Relaxed structures: NiAl(110) on NaF(110) (rock salt structure)

The metal film is strained to fit the substrate, and the learned potential PET-MAD placed it. DFT then relaxed the substrate's upper half and the film's two nearest planes, with the rest of the film rigid.

The substrate's slab alone (18 F and 18 Na atoms), relaxed in r2SCAN+rVV10:
36
Lattice="3.2319 4.5707 0 -6.4639 4.5707 0 0 0 27.9276" pbc="T T F"
F 0 2.282 5.5
Na -3.231 4.567 5.534
Na 0.001 4.567 5.534
F -3.232 6.853 5.5
F 0 6.853 5.5
Na -3.231 9.138 5.534
Na -1.616 2.283 7.053
F -4.847 4.569 7.065
F -1.615 4.569 7.065
F 1.616 4.569 7.065
Na -4.848 6.854 7.053
Na -1.616 6.854 7.053
Na 0 0 8.72
F -3.232 2.285 8.72
F 0 2.285 8.72
Na -3.232 4.571 8.72
Na 0 4.571 8.72
F -3.232 6.856 8.72
Na -1.616 2.285 10.336
Na 1.616 2.285 10.336
F -4.848 4.571 10.336
F -1.616 4.571 10.336
F 1.616 4.571 10.336
Na -1.616 6.856 10.336
Na -0.002 0.001 12.001
F -3.234 2.287 11.993
F -0.003 2.287 11.993
Na -3.233 4.571 12.001
Na -0.002 4.571 12.001
F -3.234 6.857 11.993
Na -1.622 2.284 13.523
Na 1.61 2.284 13.523
F -4.851 4.573 13.549
F -1.619 4.573 13.549
F 1.613 4.573 13.549
Na -1.622 6.855 13.523

The strained film alone (16 Al and 16 Ni atoms), relaxed in r2SCAN+rVV10:
32
Lattice="3.2319 4.5707 0 -6.4639 4.5707 0 0 0 27.9276" pbc="T T F"
Al -0.782 2.548 15.686
Al -4.014 4.834 15.686
Al 0.834 4.834 15.686
Al -2.398 7.119 15.686
Ni 0.026 0.263 15.902
Ni -3.206 2.548 15.902
Ni 1.642 2.548 15.902
Ni -1.59 4.833 15.902
Al 0.834 1.405 17.831
Al -2.398 3.691 17.831
Al 2.45 3.691 17.831
Al -0.782 5.976 17.831
Ni -1.59 1.405 17.858
Ni -4.822 3.691 17.858
Ni 0.026 3.691 17.858
Ni -3.206 5.976 17.858
Ni 0.026 0.263 19.875
Ni -3.206 2.548 19.875
Al -0.782 2.548 19.875
Ni 1.642 2.548 19.875
Al -4.014 4.833 19.875
Ni -1.59 4.833 19.875
Al 0.834 4.833 19.875
Al -2.398 7.119 19.875
Ni -1.59 1.405 21.895
Al 0.834 1.405 21.895
Ni -4.822 3.691 21.895
Al -2.398 3.691 21.895
Ni 0.026 3.691 21.895
Al 2.45 3.691 21.895
Ni -3.206 5.976 21.895
Al -0.782 5.976 21.895
